Computed properties of FeZn6Ga6 (C2/m)

This crystal was modelled from MnGa12 (Im-3; itself a constructed crystal) by replacing 50% of the Ga by Zn in an ordered pattern, then replacing Mn by Fe.

r2SCAN: meta-GGA DFT (VASP), gave the structure
PBEsol: plane-wave DFT (GPAW), relaxed for itself
PBEsol+SOC: plane-wave DFT (VASP), at the r2SCAN geometry
MACE-MPA-0: machine-learned potential, relaxed for itself

Computing times, on virtual CPUs of a shared AMD EPYC server
Method | k-points | One run
r2SCAN (VASP) | 6×6×6 | not given
r2SCAN (GPAW) | 6×6×6 | 21 min on 8 CPUs
PBEsol (GPAW) | 6×6×6 | 7.4 min on 8 CPUs
PBEsol+SOC (VASP) | 6×6×6 | not given
TPSS (VASP) | 6×6×6 | not given
v2-sregTM (VASP) | 6×6×6 | not given
MACE-MPA-0 | n/a | under 1 s on 1 CPU
PBEsol+DMFT (w2dynamics) | 6×6×6 | not given
One run is the wall time to compute the 13-atom cell from scratch, at fixed geometry with those k-points, plus any analysis of its bands, orbitals and charges, which differs between methods. DMFT's k-points and times are for primitive cells, which can have fewer atoms, and one run covers its bands and all the iterations of its loop.

r2SCAN tends to overstate a metal's moments. The density of states is a broadened average over interpolated bands, and can be 20% or more from the value at the Fermi level itself. The spins were started parallel, and another order may lie lower.

Monoclinic, C2/m (No. 12), with a = 10.311 Å, b = 7.421 Å, c = 7.072 Å, β = 132.3°
Fe 2a (0, 0, 0)
Ga 8j (0.0031, 0.302, 0.193), 4i (0.8151, 0, 0.127)
Zn 8j (0.3055, 0.180, 0.307), 4i (0.1912, 0, 0.500)

Property | r2SCAN | PBEsol | PBEsol+SOC | MACE-MPA-0
Formation energy (eV/atom) | 0.059 | −0.007 | n/a | −0.018
Spin moment per atom (μB) | 0.12 | 0.05 | 0.06 | n/a
Volume per atom (Å³) | 15.41 | 15.13 | n/a | 15.91
Bulk modulus (GPa) | n/a | n/a | n/a | 64
Density of states within 0.4 eV of E_F (states/eV per atom) | 0.38 | 0.44 | 0.45 | n/a

It has no band gap in r2SCAN. OFR2 in the program VASP has no result, as it failed a test of convergence. Dynamical mean-field theory (PBEsol+DMFT in w2dynamics; U = 6.6 eV and J = 0.82 eV on Fe d) describes the paramagnet at 600 K. Such results depend on U and J. The paramagnet is a Fermi liquid. It has a mass enhancement of 1.4 and unscreened d moments of up to 0.8 μB.

At 0 K, MACE-MPA-0 finds no imaginary vibration at the zone centre. In r2SCAN it is unstable against its elements.